Relaxed structures: Be3Zn on amorphous HfO2

The learned potential PET-MAD made the oxide and the electrode by melting and quenching. DFT then relaxed the atoms toward forces of 0.1 eV/Å.

A periodic stack of oxide and electrode (Be92Hf42O84Zn31), relaxed in r2SCAN:
249
Lattice="10.5 0 0 0 10.5 0 0 0 26.4198" pbc="T T T"
O 4.354 9.961 0.011
Hf 0.554 4.165 0.094
O 0.094 9.245 0.072
Hf 0.92 0.591 0.238
O 6.901 9.412 0.231
O 7.879 1.366 0.312
Hf 6.813 3.901 0.291
O 6.522 5.867 0.449
Hf 4.275 6.128 0.462
O 8.803 7.593 0.499
O 2.629 7.757 0.616
O 5.332 2.001 0.912
Hf 3.482 3.171 1.009
Hf 0.466 7.497 1.049
Hf 7.052 7.65 1.476
O 5.008 7.621 1.636
O 2.127 10.301 1.743
O 9.762 4.023 1.789
Hf 8.97 2.106 1.931
O 1.699 3.675 1.85
Hf 3.834 9.249 1.921
O 4.188 4.913 2.027
O 0.078 0.956 2.125
O 7.189 3.415 2.22
O 0.449 6.246 2.632
O -0.001 8.643 2.817
O 4.858 0.066 2.971
O 7.638 0.934 3.009
Hf 5.804 1.913 2.99
O 3.866 2.656 2.983
O 7.371 6.176 3.109
O 7.075 8.739 3.093
Hf 0.493 4.287 3.467
Hf 0.988 10.241 3.563
O 3.195 8.714 3.79
O 9.245 2.924 3.9
Hf 3.965 4.522 4.008
Hf 7.831 4.458 4.186
O 5.87 3.689 4.359
O 2.193 5.445 4.387
Hf 10.119 7.3 4.362
O 9.804 0.3 4.532
O 9.644 5.353 4.634
O 4.689 6.403 4.556
Hf 6.562 7.314 4.642
Hf 7.744 10.118 4.588
O 2.425 0.614 4.762
O 5.917 1.157 4.943
O 8.516 8.193 5.016
Hf 4.316 10.198 5.045
O 0.896 3.014 5.128
Hf 2.917 7.219 5.279
O 1.093 8.364 5.261
O 6.048 9.118 5.365
O 7.204 5.767 5.736
Hf 9.565 1.931 5.797
O 3.736 3.445 5.762
O 7.76 3.112 5.966
Hf 2.244 2.06 6.266
Hf 5.564 2.677 6.257
O 8.166 0.421 6.431
O 3.712 8.794 6.368
O 4.143 1.068 6.668
O 0.567 1.039 6.81
Be 0.884 8.065 6.825
Be 6.932 5.509 7.209
Be 7.808 3.317 7.517
Zn 10.258 6.292 7.566
Be 3.859 8.048 7.678
Be 2.261 6.459 7.829
Be 8.168 0.495 7.959
Zn 4.587 5.796 7.97
Be 0.54 0.206 8.095
Be 4.048 1.105 8.197
Be 9.963 8.537 8.421
Zn 0.696 4.15 8.548
Be 8.663 4.887 8.632
Be 6.357 4.411 8.8
Zn 6.289 2.034 8.884
Be 2.464 2.63 8.946
Zn 1.79 8.818 8.938
Zn 9.28 2.362 9.001
Zn 5.623 7.795 9.22
Be 2.301 0.583 9.428
Be 2.91 4.903 9.377
Zn 5.64 10.203 9.525
Be 9.343 6.651 9.65
Be 1.149 6.607 9.7
Be 9.563 10.333 9.659
Be 3.3 7.066 9.788
Be 7.263 6.195 9.989
Be 7.921 8.63 9.969
Be 0.777 1.86 10.225
Be 7.706 0.723 10.286
Be 4.021 1.481 10.264
Zn 4.936 3.612 10.429
Be 5.045 5.919 10.585
Be 10.228 8.235 10.6
Be 3.207 9.568 10.693
Be 7.514 2.942 10.77
Zn 9.194 4.577 10.872
Be 2.5 3.228 11.002
Be 5.902 1.553 11.194
Be 9.404 1.775 11.287
Zn 0.88 10.13 11.252
Be 2.359 5.504 11.433
Be 0.1 6.316 11.536
Be 8.529 7.066 11.641
Be 6.414 7.533 11.568
Be 2.567 1.018 11.685
Be 1.749 7.82 11.69
Be 6.5 10.027 11.838
Zn 8.901 9.883 11.919
Be 4.419 0.175 12.022
Zn 6.944 5.223 12.104
Be 0.591 4.338 12.158
Zn 3.991 7.602 12.249
Be 7.604 1.436 12.287
Be 4.184 2.384 12.345
Zn 0.696 2.083 12.672
Be 6.33 3.087 12.722
Be 8.65 3.261 12.917
Be 2.743 9.607 12.861
Zn 4.55 4.807 12.954
Be 2.387 3.796 13.078
Zn 10.266 7.897 13.114
Be 7.546 8.349 13.209
Be 5.726 1.079 13.336
Be 1.366 5.972 13.265
Zn 9.332 5.494 13.531
Be 5.526 9.327 13.549
Be 9.23 1.129 13.669
Be 7.396 10.414 13.756
Be 2.025 7.95 14.05
Zn 3.533 0.971 14.217
Zn 5.651 7.011 14.16
Be 7.434 2.039 14.287
Be 9.104 9.442 14.296
Be 0.659 4.043 14.353
Be 7.164 4.39 14.431
Zn 3.102 6.075 14.894
Zn 5.375 2.686 15.052
Be 1.933 10.015 15.112
Zn 1.432 2.027 15.216
Be 3.197 3.605 15.195
Be 8.878 7.399 15.16
Be 0.29 8.637 15.287
Be 7.147 8.763 15.332
Zn 4.025 9.056 15.289
Be 10.392 0.283 15.395
Be 9.337 2.661 15.358
Be 5.087 5.037 15.449
Be 6.058 0.373 15.462
Be 8.297 0.557 15.505
Zn 0.497 6.206 15.48
Be 8.755 5.101 16.002
Be 6.865 6.307 16.052
Be 2.061 8.063 16.297
Be 9.159 9.284 16.422
Be 0.316 3.96 16.55
Be 6.718 4.154 16.559
Be 4.593 3.512 17.127
Be 0.725 9.701 17.19
Be 8.318 7.524 17.266
Be 10.475 7.728 17.326
Be 2.913 9.976 17.314
Be 7.328 10.123 17.279
Zn 9.518 1.038 17.447
Zn 2.292 3.01 17.459
Zn 3.885 7.227 17.465
Zn 6.191 1.762 17.557
Be 8.783 3.449 17.626
Be 5.415 5.497 17.593
Be 1.549 5.958 17.555
Zn 5.093 9.978 17.841
Be 9.847 5.708 17.997
Be 7.593 5.699 18.108
Zn 6.271 7.75 18.309
Be 1.469 0.767 18.424
Be 3.785 1.515 18.351
Be 1.881 8.187 18.405
Be 3.375 5.019 18.544
Be 9.018 9.381 18.518
Be 6.596 3.844 18.732
Be 0.595 3.956 18.786
Be 8.103 1.664 19.106
Be 8.911 4.542 19.452
O 3.953 1.898 19.905
O 2.112 8.045 19.932
O 1.159 0.547 19.982
O 3.364 5.289 20.084
O 8.874 9.289 20.058
Hf 5.277 5.923 20.198
Hf 1.417 6.083 20.203
O 6.181 3.952 20.273
O 1.02 3.798 20.354
Hf 8.25 7.303 20.417
O 7.854 1.341 20.615
Hf 5.825 1.884 20.572
Hf 0.456 9.196 20.608
Hf 2.123 2.07 20.725
O 10.256 7.213 20.838
O 9.078 4.35 20.929
O 5.731 0.001 21.414
O 4.712 7.552 21.424
O 6.863 6.08 21.57
Hf 3.991 9.406 21.711
O 7.377 8.377 22.004
Hf 7.836 10.258 21.999
O 3.244 0.887 22.137
Hf 7.557 4.247 22.221
O 1.472 5.528 22.246
O 1.864 9.175 22.155
O 9.88 9.89 22.277
O 6.049 2.814 22.422
Hf 0.073 4 22.439
O 1.146 2.241 22.54
O 8.885 2.817 23.093
O 4.367 5.496 23.14
O 9.139 5.407 23.172
Hf 5.813 7.062 23.271
O 4.601 9.009 23.543
O 3.147 3.525 23.753
Hf 0.598 9.177 23.772
Hf 2.669 1.619 23.936
Hf 5.131 3.618 24.017
O 6.712 5.105 23.988
Hf 2.439 5.511 24.007
O 7.514 0.166 24.157
O 1.938 7.557 24.294
O 9.672 7.926 24.318
O 0.758 4.208 24.407
O 4.58 1.496 24.519
O 7.267 7.619 24.638
O 9.972 0.287 24.807
O 2.052 10.273 24.83
Hf 8.744 2.002 24.896
Hf 8.662 6.115 24.93
O 6.713 2.611 25.051
O 4.557 7.01 25.1
Hf 3.413 8.67 25.168
Hf 8.557 9.191 25.499
Hf 5.966 0.69 25.845
O 8.625 4.15 25.78
O 4.844 4.161 26.034
O 2.306 2.078 26.109
O 10.497 6.05 26.147
O 2.541 5.041 26.182
O 10.217 2.25 26.373

A periodic stack of oxide and electrode (Be92Hf42O84Zn31), relaxed in r2SCAN:
249
Lattice="10.5 0 0 0 10.5 0 0 0 26.4056" pbc="T T T"
Hf 3.092 9.185 0.048
Hf 8.332 9.281 0
Hf 8.142 4.461 0.103
Hf 5.495 6.679 0.306
O 9.728 7.875 0.581
O 1.847 0.217 0.766
O 6.689 8.419 0.766
O 6.91 0.563 0.884
O 4.832 2.978 0.948
O 4.313 0.228 1.05
O 1.658 5.399 1.067
O 1.685 7.976 1.202
O 7.025 5.721 1.322
O 9.654 4.96 1.477
O 4.167 5.508 1.518
O 4.22 8.066 1.494
O 10.37 2.163 1.641
O 2.418 2.946 1.617
O 7.792 3.287 1.868
O 9.102 9.917 1.879
Hf 8.402 1.388 2.207
Hf 5.783 9.727 2.239
Hf 0.66 3.938 2.381
Hf 2.833 6.778 2.453
Hf 10.377 8.398 2.531
Hf 2.704 0.853 2.605
Hf 4.425 3.817 2.679
Hf 8.042 5.133 3.063
O 1.277 9.913 3.086
O 6.801 0.721 3.321
O 9.002 6.979 3.27
O 4.041 10.031 3.452
O 2.414 4.689 3.552
O 1.166 6.981 3.606
O 5.917 4.666 3.699
O 3.976 2.273 3.826
O 9.687 3.968 3.918
O 6.343 8.777 3.915
O 9.21 1.168 4.129
O 1.546 1.72 4.138
O 3.704 7.097 4.305
O 9.739 9.102 4.546
Hf 7.61 10.267 4.92
O 7.689 5.731 5.014
Hf 0.823 10.36 4.993
Hf 4.436 8.931 5.2
Hf 2.087 6.067 5.325
Hf 2.765 2.92 5.362
Hf 8.998 7.264 5.359
Hf 9.6 2.674 5.552
O 2.442 9.475 5.626
O 3.727 4.723 5.718
Hf 5.725 5.402 5.671
O 5.742 10.445 5.805
O 1.056 3.998 5.944
O 0.33 6.851 6.069
O 7.842 1.483 6.157
O 5.683 7.448 6.249
O 7.933 8.701 6.258
O 0.357 1.302 6.381
O 6.123 3.606 6.426
O 3.585 1.707 6.651
Hf 5.745 1.633 6.954
Be 6.973 7.907 7.178
Be 0.72 4.032 7.478
Be 0.078 6.748 7.584
Zn 2.78 8.211 7.591
Be 8.226 1.687 7.665
Be 7.016 3.886 7.715
Be 4.951 7.583 7.694
Be 0.018 1.638 7.884
Be 3.374 0.974 8.001
Zn 8.323 5.878 8.069
Be 9.152 3.491 8.37
Be 3.697 6.029 8.499
Be 4.683 9.747 8.564
Be 5.936 6.078 8.936
Zn 6.995 0.01 9.042
Be 0.031 5.204 8.953
Zn 0.652 9.14 9.036
Be 2.161 4.661 9.14
Be 7.037 2.328 9.243
Be 1.644 6.767 9.16
Zn 4.789 3.753 9.314
Be 4.978 1.342 9.447
Be 6.466 8.258 9.376
Be 9.219 1.23 9.5
Be 0.554 3.16 9.54
Be 2.757 2.437 9.595
Be 1.093 0.896 9.67
Be 7.175 4.459 9.838
Zn 9.687 7.239 9.82
Be 3.23 0.369 10.13
Zn 3.1 8.482 10.112
Zn 8.756 9.421 10.436
Be 9.156 5.076 10.457
Be 8.662 3.053 10.609
Be 7.34 6.529 10.644
Be 0.814 5.487 10.806
Zn 5.14 9.621 10.806
Be 2.971 6.176 10.87
Be 5.265 7.276 10.99
Be 7.852 1.244 11.182
Be 4.107 2.308 11.275
Be 6.27 3.077 11.313
Be 5.719 5.141 11.281
Zn 2.354 3.873 11.437
Be 1.738 10.006 11.433
Be 2.061 1.6 11.475
Zn 10.249 0.815 11.646
Zn 1.067 7.719 11.623
Be 5.791 1.073 11.744
Be 7.006 8.462 11.752
Be 7.746 4.603 11.88
Be 3.863 0.449 12.475
Zn 9.89 5.374 12.722
Be 1.839 5.687 12.755
Be 7.609 10.421 12.831
Zn 4.195 5.741 12.854
Be 5.046 8.691 12.867
Zn 9.394 8.85 12.886
Be 7.099 2.146 13.004
Zn 6.632 6.545 13.045
Zn 0.461 2.77 13.093
Be 2.842 7.593 13.242
Be 4.989 2.366 13.25
Be 2.844 2.492 13.271
Be 6.179 4.23 13.278
Be 2.022 0.599 13.369
Be 8.986 1.587 13.357
Be 1.286 9.174 13.46
Be 8.539 3.607 13.858
Be 0.665 7.074 13.988
Be 0.09 0.49 14.118
Be 6.991 8.656 14.105
Be 3.462 9.496 14.131
Zn 5.682 0.223 14.17
Zn 8.779 7.113 14.569
Zn 4.002 3.908 14.748
Be 3.587 1.125 14.842
Be 4.541 7.579 14.765
Be 7.576 5.103 14.94
Be 2.872 6.12 14.894
Zn 1.431 4.237 14.954
Be 1.587 1.913 15.075
Be 9.76 5.026 15.071
Be 9.948 2.534 15.229
Zn 6.448 3.065 15.229
Zn 8.419 0.097 15.272
Be 2.182 8.154 15.298
Be 1.854 10.314 15.303
Zn 10.418 8.861 15.486
Be 6.668 6.936 15.572
Be 0.944 6.455 16.049
Be 4.782 5.864 16.187
Be 0.226 0.779 16.279
Zn 5.958 9.025 16.253
Zn 5.309 1.129 16.519
Be 8.582 3.87 16.534
Be 3.646 9.71 16.501
Be 8.577 6.119 16.677
Be 2.758 4.876 16.769
Be 8.161 8.3 16.762
Be 0.737 2.777 17.03
Be 6.657 4.799 17.004
Be 2.472 1.136 17.074
Zn 4.698 3.38 17.195
Be 9.152 1.841 17.28
Be 1.288 9.545 17.298
Be 7.046 2.668 17.52
Zn 2.869 7.074 17.498
Be 9.545 9.901 17.486
Zn 0.177 5.042 17.584
Zn 7.402 0.375 17.842
Be 10.035 7.62 17.899
Zn 6.428 6.793 17.985
Be 4.743 8.45 18.132
Be 4.316 5.259 18.213
Be 0.531 1.162 18.346
Be 2.588 3.256 18.386
Be 5.112 10.489 18.523
Be 8.318 5.26 18.628
Be 2.938 9.28 18.587
Be 9.967 3.246 18.892
Be 6.765 8.931 18.884
Be 4.56 6.824 19.387
O 10.281 7.475 19.43
O 4.666 0.706 19.929
O 0.718 0.978 19.894
Hf 0.557 9.288 19.915
O 2.778 3.154 19.967
O 2.649 9.547 20.144
O 8.401 5.426 20.211
O 9.775 3.191 20.437
Hf 2.71 1.212 20.489
O 6.894 8.666 20.469
O 6.053 3.589 20.649
Hf 4.676 9.052 20.6
Hf 3.548 4.875 20.794
Hf 6.848 6.684 20.917
O 9.447 9.991 20.921
O 1.778 5.623 21.009
O 4.746 6.926 20.981
O 7.842 1.645 21.063
Hf 10.461 6.333 21.07
Hf 5.817 1.731 21.355
Hf 7.956 3.723 21.377
Hf 9.972 1.452 21.595
O 0.778 8.101 21.824
O 8.643 7.438 21.879
O 1.547 0.398 22.129
O 6.022 10.265 22.138
O 3.835 1.706 22.154
Hf 7.99 9.391 22.214
O 4.266 4.655 22.628
O 7.061 5.286 22.574
O 3.61 9.034 22.697
O 1.148 2.798 22.814
O 9.871 5.465 22.825
O 9.076 2.968 22.984
O 6.488 2.616 23.13
O 6.551 7.939 23.145
O 8.967 0.415 23.161
Hf 1.707 9.15 23.229
Hf 2.582 1.684 23.784
Hf 8.271 6.608 23.819
Hf 5.244 9.344 23.897
Hf 5.571 4.322 23.995
Hf 0.194 4.062 24.064
Hf 8.093 1.784 24.394
O 8.668 8.456 24.517
O 1.257 0.276 24.574
O 6.573 0.244 24.765
O 4.141 2.812 24.821
O 3.884 0.184 24.928
O 1.633 5.225 24.95
O 1.742 8.142 25.046
O 6.917 5.73 25.155
O 9.514 5.703 25.298
O 1.65 2.749 25.387
O 4.635 8.153 25.41
O 9.527 3.051 25.457
O 4.468 5.316 25.475
O 6.862 3.015 25.602
O 9.15 0.592 25.853
Hf 5.34 1.438 26.105
Hf 0.707 6.684 26.137
Hf 0.47 1.333 26.25
Hf 3.033 4.114 26.255
